Relaxed surfaces of CN2Ti4 (Cmmm)

Miller indices refer to the conventional cell with roughly a = 6.0 Å, b = 8.5 Å, c = 3.0 Å. A slab's termination, or an adsorbate's site, needn't be the most stable one. Unless it was free, the lattice is the bulk crystal's, which may come from another functional.

A (201) slab (5 C, 10 N and 20 Ti atoms), relaxed in r2SCAN:
35
Lattice="6.0011 0 0 0.0274 6.001 0 0 0 23.2849" pbc="T T F"
N 3.033 0.003 7.32
N 0.017 3.033 7.32
C 3.029 3.015 7.299
Ti 1.577 1.57 7.446
Ti 4.477 4.456 7.426
Ti 4.473 1.565 7.509
Ti 1.585 4.465 7.509
Ti 0.039 0.038 9.544
Ti 2.973 0.047 9.539
C 1.518 1.511 9.514
N 4.518 1.511 9.521
Ti 0.061 2.973 9.539
Ti 3.009 2.995 9.478
N 1.532 4.511 9.521
C 0 0 11.642
N 3.001 0 11.642
Ti 1.479 1.473 11.593
Ti 4.545 1.463 11.642
N 0.014 3.001 11.642
Ti 1.483 4.538 11.642
Ti 4.549 4.528 11.692
Ti 5.968 3.028 13.746
Ti 3.055 5.954 13.746
Ti 5.99 5.963 13.74
N 4.496 1.49 13.764
Ti 3.02 3.006 13.807
N 1.511 4.49 13.764
C 4.511 4.49 13.771
Ti 4.444 1.536 15.776
Ti 1.556 4.436 15.776
Ti 4.452 4.431 15.838
Ti 1.552 1.545 15.859
C 3 2.986 15.986
N 6.011 2.968 15.964
N 2.995 5.998 15.964

A (010) slab (4 C, 8 N and 16 Ti atoms), relaxed in r2SCAN with the first 14 atoms held:
28
Lattice="3.0189 0 0 0 5.9917 0 0 0 29.5778" pbc="T T F"
N 1.509 1.498 11.644
Ti 0 2.996 11.584
N 1.509 4.494 11.644
Ti 0 0 11.703
C 0 0 13.76
Ti 1.509 1.442 13.76
Ti 1.509 4.549 13.76
Ti 0 0 15.817
N 1.509 1.498 15.877
Ti 0 2.996 15.937
N 1.509 4.494 15.877
Ti 1.509 1.554 17.994
C 0 2.996 17.994
Ti 1.509 4.438 17.994
N 1.509 1.486 7.371
N 1.509 4.506 7.371
Ti 0 0 7.543
Ti 0 2.996 7.506
Ti 1.509 1.557 9.542
C 0 2.996 9.523
Ti 1.509 4.434 9.542
Ti 0 2.996 20.044
Ti 0 0 20.124
N 1.509 1.498 20.115
N 1.509 4.494 20.115
Ti 1.509 1.419 22.127
Ti 1.509 4.572 22.127
C 0 0 22.301
